Relaxed crystal structures

Pd5InSe2 (I4/mmm), relaxed in r2SCAN+rVV10:
{"group": "I4/mmm", "cell": {"a": 3.982, "c": 18.275}, "sites": [["Pd", "2a", 0, 0, 0], ["Pd", "8g", 0, 0.5, 0.1097], ["In", "2b", 0, 0, 0.5], ["Se", "4e", 0, 0, 0.1902]]}

Pd5Cd2In (I4/mmm), relaxed in r2SCAN+rVV10:
{"group": "I4/mmm", "cell": {"a": 4.197, "c": 14.697}, "sites": [["Pd", "2a", 0, 0, 0], ["Pd", "8g", 0, 0.5, 0.1242], ["Cd", "4e", 0, 0, 0.2486], ["In", "2b", 0, 0, 0.5]]}

ZrNi2Al5 (I4/mmm), relaxed in r2SCAN+rVV10:
{"group": "I4/mmm", "cell": {"a": 3.989, "c": 14.455}, "sites": [["Zr", "2a", 0, 0, 0], ["Ni", "4e", 0, 0, 0.2397], ["Al", "2b", 0, 0, 0.5], ["Al", "8g", 0, 0.5, 0.1482]]}

V5Ru2Os (I4/mmm), relaxed in r2SCAN+rVV10:
{"group": "I4/mmm", "cell": {"a": 4.201, "c": 11.944}, "sites": [["V", "2a", 0, 0, 0], ["V", "8g", 0, 0.5, 0.1223], ["Ru", "4e", 0, 0, 0.2502], ["Os", "2b", 0, 0, 0.5]]}

Pd5AlI2 (I4/mmm), relaxed in r2SCAN+rVV10:
{"group": "I4/mmm", "cell": {"a": 4.039, "c": 19.863}, "sites": [["Pd", "2a", 0, 0, 0], ["Pd", "8g", 0, 0.5, 0.0876], ["Al", "2b", 0, 0, 0.5], ["I", "4e", 0, 0, 0.1817]]}

HfNi2Al5 (I4/mmm), relaxed in r2SCAN+rVV10:
{"group": "I4/mmm", "cell": {"a": 3.972, "c": 14.391}, "sites": [["Hf", "2a", 0, 0, 0], ["Ni", "4e", 0, 0, 0.2404], ["Al", "2b", 0, 0, 0.5], ["Al", "8g", 0, 0.5, 0.1473]]}

Pd5HgZn2 (I4/mmm), relaxed in r2SCAN+rVV10:
{"group": "I4/mmm", "cell": {"a": 4.116, "c": 13.983}, "sites": [["Pd", "2a", 0, 0, 0], ["Pd", "8g", 0, 0.5, 0.1389], ["Hg", "2b", 0, 0, 0.5], ["Zn", "4e", 0, 0, 0.2494]]}

Pd5Cd3 (I4/mmm), relaxed in r2SCAN+rVV10:
{"group": "I4/mmm", "cell": {"a": 4.255, "c": 14.254}, "sites": [["Pd", "2a", 0, 0, 0], ["Pd", "8g", 0, 0.5, 0.1248], ["Cd", "4e", 0, 0, 0.2495], ["Cd", "2b", 0, 0, 0.5]]}

YPd5Al2 (I4/mmm), relaxed in r2SCAN+rVV10:
{"group": "I4/mmm", "cell": {"a": 4.096, "c": 14.805}, "sites": [["Y", "2a", 0, 0, 0], ["Pd", "2b", 0, 0, 0.5], ["Pd", "8g", 0, 0.5, 0.1444], ["Al", "4e", 0, 0, 0.2533]]}

NbNi2Al5 (I4/mmm), relaxed in r2SCAN+rVV10:
{"group": "I4/mmm", "cell": {"a": 3.939, "c": 14.153}, "sites": [["Nb", "2a", 0, 0, 0], ["Ni", "4e", 0, 0, 0.2426], ["Al", "2b", 0, 0, 0.5], ["Al", "8g", 0, 0.5, 0.1468]]}

MgPd2Pt5 (I4/mmm), relaxed in r2SCAN+rVV10:
{"group": "I4/mmm", "cell": {"a": 3.889, "c": 15.788}, "sites": [["Mg", "2a", 0, 0, 0], ["Pd", "4e", 0, 0, 0.2537], ["Pt", "2b", 0, 0, 0.5], ["Pt", "8g", 0, 0.5, 0.1232]]}

CePd5Ag2 (I4/mmm), relaxed in r2SCAN+rVV10:
{"group": "I4/mmm", "cell": {"a": 4.143, "c": 15.414}, "sites": [["Ce", "2a", 0, 0, 0], ["Pd", "2b", 0, 0, 0.5], ["Pd", "8g", 0, 0.5, 0.1263], ["Ag", "4e", 0, 0, 0.2511]]}

ThPd5Ag2 (I4/mmm), relaxed in r2SCAN+rVV10:
{"group": "I4/mmm", "cell": {"a": 4.19, "c": 15.444}, "sites": [["Th", "2a", 0, 0, 0], ["Pd", "2b", 0, 0, 0.5], ["Pd", "8g", 0, 0.5, 0.1285], ["Ag", "4e", 0, 0, 0.2515]]}

CePd5Al2 (I4/mmm), relaxed in r2SCAN+rVV10:
{"group": "I4/mmm", "cell": {"a": 4.147, "c": 14.878}, "sites": [["Ce", "2a", 0, 0, 0], ["Pd", "2b", 0, 0, 0.5], ["Pd", "8g", 0, 0.5, 0.146], ["Al", "4e", 0, 0, 0.2534]]}
